Relaxed structures: F-43m ZnS(110) on Pm-3m TlCl(110)

1 cell of ZnS(110) on 1 of TlCl(110), with [1-10] along [001]; the film is strained by +0.0% and +0.0% in the plane and +0.1% along its normal. The learned potential PET-MAD placed the film on the substrate, for up to three pairs of terminations. DFT then relaxed up to 6 Å on each side of the interface, with the rest of the substrate held and the rest of the film rigid, and the same atoms of each slab alone.

The interface (7 Cl, 10 S, 7 Tl and 10 Zn atoms), relaxed in r2SCAN+rVV10:
34
Lattice="3.7962 0 0 0 5.3686 0 0 0 50.4" pbc="T T F"
Tl 3.785 5.367 7.133
Cl 1.888 2.689 7.202
Cl 1.896 0 9.761
Tl 0.003 2.684 9.817
Tl 0 0 12.567
Cl 1.898 2.684 12.567
Cl 1.898 0 15.252
Tl 0 2.684 15.252
Tl 0 0 17.936
Cl 1.898 2.684 17.936
Cl 1.886 0.005 20.505
Tl 3.765 2.677 20.647
Tl 3.782 5.33 23.318
Cl 1.88 2.911 23.846
S 3.773 0.718 26.057
Zn 1.875 2.001 26.12
S 1.874 3.441 27.921
Zn 3.772 4.775 27.947
S 3.771 0.751 29.841
Zn 1.873 2.093 29.829
S 1.873 3.431 31.732
Zn 3.771 4.774 31.732
S 3.771 0.747 33.633
Zn 1.873 2.089 33.633
S 1.873 3.431 35.534
Zn 3.771 4.774 35.534
S 3.771 0.747 37.435
Zn 1.873 2.089 37.435
Zn 3.771 4.765 39.307
S 1.873 3.413 39.355
S 3.769 0.747 41.214
Zn 1.873 2.095 41.314
Zn 3.766 4.395 42.693
S 1.869 3.338 43.256

The strained slab of F-43m ZnS(110) alone (10 S and 10 Zn atoms), relaxed in r2SCAN+rVV10:
20
Lattice="3.7962 0 0 0 5.3686 0 0 0 30.72" pbc="T T F"
S 3.764 0.653 6.686
Zn 1.865 1.707 7.249
Zn 3.769 4.778 8.63
S 1.869 3.43 8.731
S 3.768 0.727 10.592
Zn 1.871 2.077 10.636
S 1.871 3.432 12.509
Zn 3.769 4.774 12.509
S 3.769 0.748 14.411
Zn 1.871 2.09 14.411
S 1.871 3.432 16.312
Zn 3.769 4.774 16.312
S 3.769 0.748 18.213
Zn 1.871 2.09 18.213
S 1.87 3.414 20.133
Zn 3.769 4.766 20.085
S 3.767 0.748 21.992
Zn 1.87 2.095 22.091
Zn 3.764 4.395 23.471
S 1.867 3.339 24.034
